Relaxed surfaces of SnFe3 (Pm-3m)

Miller indices refer to the conventional cell with roughly a = 3.9 Å. A slab's termination, or an adsorbate's site, needn't be the most stable one. Unless it was free, the lattice is the bulk crystal's, which may come from another functional.

A (111) slab (15 Fe and 5 Sn atoms, net moment 40.6 μB), relaxed in r2SCAN:
20
Lattice="5.4099 0 0 2.7049 4.6851 0 0 0 23.1143" pbc="T T F"
Sn 0 0 6.777
Fe 2.705 0.127 7.281
Fe 1.463 2.279 7.281
Fe 3.947 2.279 7.281
Fe 1.318 0.761 9.351
Fe 4.092 0.761 9.351
Sn 5.41 3.123 9.353
Fe 2.705 3.163 9.351
Sn 2.705 1.562 11.557
Fe 5.41 1.562 11.557
Fe 4.057 3.904 11.557
Fe 6.762 3.904 11.557
Sn 0 0 13.761
Fe 4.092 2.362 13.764
Fe 6.728 2.362 13.764
Fe 5.41 4.646 13.764
Fe 1.463 0.844 15.833
Fe 3.947 0.844 15.833
Fe 2.705 2.996 15.833
Sn 5.41 3.123 16.338

A (221) slab (48 Fe and 16 Sn atoms, net moment 129.6 μB), relaxed in r2SCAN:
64
Lattice="5.4099 0 0 0 16.2296 0 0 0 24.4809" pbc="T T F"
Fe 1.187 1.068 7.399
Fe 4.223 1.068 7.399
Sn 2.705 15.033 7.361
Sn 0 7.237 7.639
Fe 0 15.239 7.844
Fe 2.705 7.684 8.003
Sn 0 10.707 8.629
Fe 1.473 12.935 8.575
Fe 3.937 12.935 8.575
Sn 2.705 2.821 8.714
Fe 1.196 5.015 8.676
Fe 4.213 5.015 8.676
Fe 0 2.732 9.052
Fe 2.705 10.721 9.093
Fe 1.414 0.418 9.683
Fe 3.996 0.418 9.683
Fe 1.291 8.637 9.785
Fe 4.119 8.637 9.785
Fe 2.705 14.44 10.241
Sn 0 14.373 10.307
Fe 0 6.429 10.408
Sn 2.705 6.387 10.406
Fe 1.333 12.087 10.918
Fe 4.076 12.087 10.918
Fe 1.38 4.059 10.965
Fe 4.029 4.059 10.965
Fe 2.705 1.842 11.504
Sn 0 1.804 11.578
Fe 0 9.968 11.6
Sn 2.705 9.915 11.703
Fe 1.346 15.758 12.165
Fe 4.064 15.758 12.165
Fe 1.346 7.685 12.315
Fe 4.064 7.685 12.315
Sn 2.705 13.527 12.778
Sn 0 5.409 12.903
Fe 0 13.475 12.881
Fe 2.705 5.371 12.977
Fe 1.38 3.154 13.516
Fe 4.029 3.154 13.516
Fe 1.333 11.356 13.563
Fe 4.076 11.356 13.563
Fe 0 0.784 14.073
Sn 2.705 0.826 14.074
Fe 2.705 9.002 14.24
Sn 0 9.07 14.174
Fe 1.291 14.806 14.696
Fe 4.119 14.806 14.696
Fe 1.414 6.795 14.798
Fe 3.996 6.795 14.798
Fe 0 4.482 15.429
Fe 2.705 12.722 15.388
Fe 1.196 2.198 15.805
Fe 4.213 2.198 15.805
Sn 2.705 4.393 15.767
Fe 1.473 10.507 15.906
Fe 3.937 10.507 15.906
Sn 0 12.736 15.852
Fe 2.705 15.759 16.478
Fe 0 8.204 16.637
Sn 0 16.206 16.842
Fe 1.187 6.146 17.082
Fe 4.223 6.146 17.082
Sn 2.705 8.41 17.12

A (211) slab (42 Fe and 14 Sn atoms, net moment 113.3 μB), relaxed in r2SCAN:
56
Lattice="5.4099 0 0 0 13.2514 0 0 0 25.2118" pbc="T T F"
Fe 1.254 13.191 7.465
Fe 4.155 13.191 7.465
Sn 0 2.343 7.55
Sn 0 9.057 7.661
Fe 2.705 2.195 8.074
Fe 2.705 9.101 8.166
Fe 1.478 4.239 8.78
Fe 3.932 4.239 8.78
Fe 1.366 11.084 8.823
Fe 4.043 11.084 8.823
Sn 2.705 6.596 9.138
Fe 0 6.838 9.465
Fe 0 0.057 9.595
Sn 2.705 0.002 9.653
Fe 1.35 8.854 10.237
Fe 4.06 8.854 10.237
Fe 1.317 2.211 10.256
Fe 4.092 2.211 10.256
Fe 2.705 4.449 11.04
Sn 0 4.477 10.954
Sn 0 11.046 11.134
Fe 2.705 11.074 11.195
Fe 1.381 6.665 11.707
Fe 4.029 6.665 11.707
Fe 1.335 13.247 11.932
Fe 4.075 13.247 11.932
Fe 0 2.209 12.606
Sn 2.705 2.209 12.606
Fe 0 8.834 12.606
Sn 2.705 8.834 12.606
Fe 1.335 4.422 13.28
Fe 4.075 4.422 13.28
Fe 1.381 11.004 13.505
Fe 4.029 11.004 13.505
Fe 2.705 6.595 14.017
Sn 0 6.622 14.078
Fe 2.705 13.219 14.172
Sn 0 13.192 14.258
Fe 1.317 2.206 14.956
Fe 4.092 2.206 14.956
Fe 1.35 8.814 14.975
Fe 4.06 8.814 14.975
Fe 0 4.36 15.616
Sn 2.705 4.415 15.558
Fe 0 10.831 15.747
Sn 2.705 11.073 16.074
Fe 1.478 0.178 16.432
Fe 3.932 0.178 16.432
Fe 1.366 6.585 16.389
Fe 4.043 6.585 16.389
Fe 2.705 8.567 17.046
Fe 2.705 2.222 17.137
Sn 0 8.612 17.551
Sn 0 2.075 17.661
Fe 1.254 4.477 17.747
Fe 4.155 4.477 17.747

A (221) slab (24 Fe and 8 Sn atoms, net moment 64.6 μB), relaxed in r2SCAN with the first 12 atoms held:
32
Lattice="5.4099 0 0 2.7049 8.1148 0 0 0 23.8434" pbc="T T F"
Sn 2.705 6.311 10.328
Fe 5.41 6.311 10.328
Fe 1.352 4.057 10.965
Fe 4.057 4.057 10.965
Fe 2.705 1.803 11.603
Sn 5.41 1.803 11.603
Fe 4.057 7.664 12.24
Fe 6.762 7.664 12.24
Fe 2.705 5.41 12.878
Sn 5.41 5.41 12.878
Fe 1.352 3.156 13.516
Fe 4.057 3.156 13.516
Fe 1.175 1.134 7.425
Fe 4.234 1.134 7.425
Sn 5.41 7.012 7.384
Fe 2.705 7.194 7.863
Fe 4.184 4.933 8.579
Fe 6.636 4.933 8.579
Sn 2.705 2.767 8.853
Fe 5.41 2.719 9.082
Fe 1.415 0.422 9.723
Fe 3.995 0.422 9.723
Fe 5.41 0.811 14.116
Sn 2.705 0.857 14.163
Fe 3.992 6.708 14.784
Fe 6.827 6.708 14.784
Fe 5.41 4.513 15.398
Fe 1.196 2.306 15.836
Fe 4.213 2.306 15.836
Sn 2.705 4.547 15.791
Fe 5.41 7.743 16.545
Sn 5.41 0.064 16.875

A (210) slab (36 Fe and 12 Sn atoms, net moment 98.4 μB), relaxed in r2SCAN:
48
Lattice="7.6507 0 0 0 8.5537 0 0 0 24.5445" pbc="T T F"
Sn 7.598 0.186 7.051
Fe 1.922 3.574 7.493
Fe 4.007 2.436 8.136
Fe 7.509 2.523 8.199
Fe 1.84 7.148 8.272
Fe 5.818 7.074 8.27
Sn 3.831 5.21 8.52
Sn 7.642 5.154 8.569
Fe 1.935 1.067 8.815
Fe 5.749 0.847 9.021
Fe 5.699 3.512 9.745
Fe 3.812 7.793 9.661
Fe 0.008 7.743 9.757
Fe 1.927 3.542 9.907
Fe 1.914 6.027 10.508
Fe 5.738 6.025 10.501
Sn 0.019 1.726 10.659
Sn 3.814 1.722 10.658
Fe 3.876 4.348 11.324
Fe 7.597 4.338 11.324
Fe 1.915 8.546 11.441
Fe 5.742 0.036 11.54
Fe 5.739 2.584 12.246
Sn 3.827 6.855 12.249
Fe 1.914 2.549 12.299
Sn 0.002 6.83 12.296
Fe 1.917 5.097 13.005
Fe 5.74 5.14 13.103
Fe 0.05 0.784 13.22
Fe 3.772 0.794 13.22
Sn 3.844 3.406 13.886
Sn 7.639 3.411 13.887
Fe 1.912 7.66 14.044
Fe 5.739 7.659 14.037
Fe 5.753 1.591 14.637
Fe 1.873 1.62 14.799
Fe 3.833 5.943 14.787
Fe 7.637 5.893 14.884
Fe 1.923 4.285 15.523
Fe 5.761 4.065 15.729
Sn 0.005 8.476 16.024
Sn 3.817 8.532 15.976
Fe 3.683 2.609 16.345
Fe 5.665 6.538 16.273
Fe 1.993 6.612 16.274
Fe 0.182 2.696 16.408
Fe 5.747 1.558 17.052
Sn 3.773 4.946 17.493

A (110) slab (24 Fe and 8 Sn atoms, net moment 65.1 μB), relaxed in r2SCAN:
32
Lattice="5.4099 0 0 0 7.6507 0 0 0 25.0997" pbc="T T F"
Fe 1.517 5.738 7.524
Fe 3.893 5.738 7.524
Sn 0 0.201 8.188
Sn 0 3.625 8.188
Fe 2.705 0.021 8.601
Fe 2.705 3.805 8.601
Fe 1.313 1.913 9.864
Fe 4.097 1.913 9.864
Fe 1.3 5.738 9.91
Fe 4.11 5.738 9.91
Fe 0 0.038 11.115
Fe 0 3.788 11.115
Sn 2.705 0.015 11.237
Sn 2.705 3.81 11.237
Fe 1.348 5.738 12.536
Fe 4.062 5.738 12.536
Fe 1.357 1.913 12.564
Fe 4.052 1.913 12.564
Sn 0 3.84 13.863
Sn 0 7.636 13.863
Fe 2.705 3.863 13.985
Fe 2.705 7.613 13.985
Fe 1.405 1.913 15.189
Fe 4.005 1.913 15.189
Fe 1.392 5.738 15.236
Fe 4.018 5.738 15.236
Fe 0 3.846 16.499
Fe 0 7.63 16.499
Sn 2.705 4.026 16.912
Sn 2.705 7.45 16.912
Fe 1.188 1.913 17.575
Fe 4.222 1.913 17.575

A (100) slab (9 Fe and 3 Sn atoms, net moment 24.8 μB), relaxed in r2SCAN with the first 4 atoms held:
12
Lattice="3.8253 0 0 0 3.8253 0 0 0 23.8434" pbc="T T F"
Fe 1.913 0 10.965
Fe 0 1.913 10.965
Sn 0 0 12.878
Fe 1.913 1.913 12.878
Fe 1.913 0 7.159
Fe 0 1.913 7.159
Sn 0 0 9.053
Fe 1.913 1.913 9.095
Fe 1.913 0 14.759
Fe 0 1.913 14.759
Fe 1.913 1.913 16.414
Sn 0 0 16.871

A (211) slab (21 Fe and 7 Sn atoms, net moment 56.7 μB), relaxed in r2SCAN with the first 12 atoms held:
28
Lattice="5.4099 0 0 0 6.6257 0 0 0 24.431" pbc="T T F"
Fe 1.352 2.209 10.263
Fe 4.057 2.209 10.263
Sn 0 4.417 11.044
Fe 2.705 4.417 11.044
Fe 1.352 0 11.825
Fe 4.057 0 11.825
Fe 0 2.209 12.606
Sn 2.705 2.209 12.606
Fe 1.352 4.417 13.387
Fe 4.057 4.417 13.387
Sn 0 0 14.168
Fe 2.705 0 14.168
Fe 1.25 6.534 7.378
Fe 4.16 6.534 7.378
Sn 0 2.319 7.567
Fe 2.705 2.304 8.086
Fe 1.384 4.374 8.706
Fe 4.026 4.374 8.706
Fe 0 0.059 9.512
Sn 2.705 6.609 9.535
Fe 1.325 2.237 14.914
Fe 4.085 2.237 14.914
Fe 0 4.29 15.667
Sn 2.705 4.408 15.924
Fe 1.43 0.033 16.363
Fe 3.98 0.033 16.363
Fe 2.705 1.99 16.961
Sn 0 2.027 17.484

A (311) slab (27 Fe and 9 Sn atoms, net moment 73.6 μB), relaxed in r2SCAN:
36
Lattice="5.4099 0 0 2.7049 8.9712 0 0 0 23.5071" pbc="T T F"
Sn 5.41 0.243 6.928
Fe 2.704 0.231 7.437
Fe 4.165 4.294 7.35
Fe 6.658 4.299 7.351
Sn 5.407 6.576 7.955
Fe 1.368 2.069 8.41
Fe 4.041 2.066 8.411
Fe 2.703 6.701 8.371
Fe 4.056 8.584 9.43
Fe 6.761 8.584 9.43
Sn 2.707 4.127 9.509
Fe 5.411 4.124 9.522
Fe 4.087 6.185 10.512
Fe 6.734 6.185 10.511
Sn 5.409 1.617 10.671
Fe 2.704 1.658 10.71
Fe 1.352 3.67 11.754
Fe 4.057 3.67 11.754
Fe 2.705 8.156 11.754
Sn 5.41 8.156 11.754
Sn 2.706 5.723 12.836
Fe 5.411 5.682 12.797
Fe 1.381 1.155 12.996
Fe 4.028 1.155 12.995
Fe 2.703 3.216 13.985
Sn 5.408 3.213 13.998
Fe 4.059 7.727 14.077
Fe 6.763 7.728 14.077
Fe 5.412 0.639 15.136
Fe 4.074 5.274 15.096
Fe 6.747 5.271 15.097
Sn 2.708 0.765 15.552
Fe 5.41 7.109 16.07
Fe 1.456 3.042 16.156
Fe 3.949 3.046 16.157
Sn 2.704 7.097 16.579
